Relaxed surfaces of ZnO (Fm-3m)

Miller indices refer to the conventional cell with roughly a = 4.3 Å. A slab's termination, or an adsorbate's site, needn't be the most stable one. Unless it was free, the lattice is the bulk crystal's, which may come from another functional.

A (100) slab (7 O and 7 Zn atoms), relaxed in r2SCAN:
14
Lattice="3.0176 0 0 0 3.0176 0 0 0 26.7426" pbc="T T F"
Zn 0 0 7.005
O 1.509 1.509 6.958
O 0 0 9.109
Zn 1.509 1.509 9.095
Zn 0 0 11.239
O 1.509 1.509 11.234
O 0 0 13.371
Zn 1.509 1.509 13.371
Zn 0 0 15.504
O 1.509 1.509 15.508
O 0 0 17.634
Zn 1.509 1.509 17.648
Zn 0 0 19.737
O 1.509 1.509 19.784

A (311) slab (24 O and 24 Zn atoms), relaxed in r2SCAN:
48
Lattice="5.2266 0 0 1.7422 5.7783 0 0 0 29.3805" pbc="T T F"
O 5.693 2.937 6.993
Zn 1.132 1.296 7.647
Zn 1.873 4.004 7.602
O 3.25 5.232 8.035
O 2.829 2.241 8.388
Zn 4.486 3.387 8.51
Zn 3.599 0.582 9.061
O 5.969 4.538 9.415
O 5.353 1.531 9.592
Zn 1.801 2.606 10.221
Zn 2.653 5.472 10.161
O 3.43 3.708 10.838
O 2.64 0.755 10.881
Zn 4.387 1.863 11.474
Zn 5.214 4.697 11.46
O 6.087 2.909 12.09
O 6.965 5.773 12.118
Zn 1.743 1.034 12.772
Zn 2.615 3.952 12.764
O 3.481 2.109 13.389
O 4.359 4.98 13.426
Zn 4.352 0.262 14.03
Zn 5.222 3.155 14.057
O 0.869 1.323 14.676
O 1.744 4.192 14.704
Zn 2.618 2.361 15.323
Zn 3.488 5.253 15.35
O 3.481 0.536 15.955
O 4.359 3.407 15.992
Zn 5.225 1.564 16.616
Zn 6.097 4.481 16.608
O 1.753 2.607 17.291
O 2.617 5.52 17.263
Zn 2.626 0.819 17.921
Zn 3.453 3.653 17.907
O 4.409 1.808 18.542
O 5.2 4.761 18.499
Zn 5.187 0.043 19.22
Zn 6.039 2.909 19.159
O 2.487 3.985 19.789
O 1.871 0.978 19.966
Zn 4.241 4.934 20.319
Zn 3.354 2.128 20.87
O 5.01 3.274 20.992
O 4.59 0.283 21.346
Zn 1.481 4.22 21.734
Zn 0.74 1.512 21.779
O 2.147 2.579 22.387
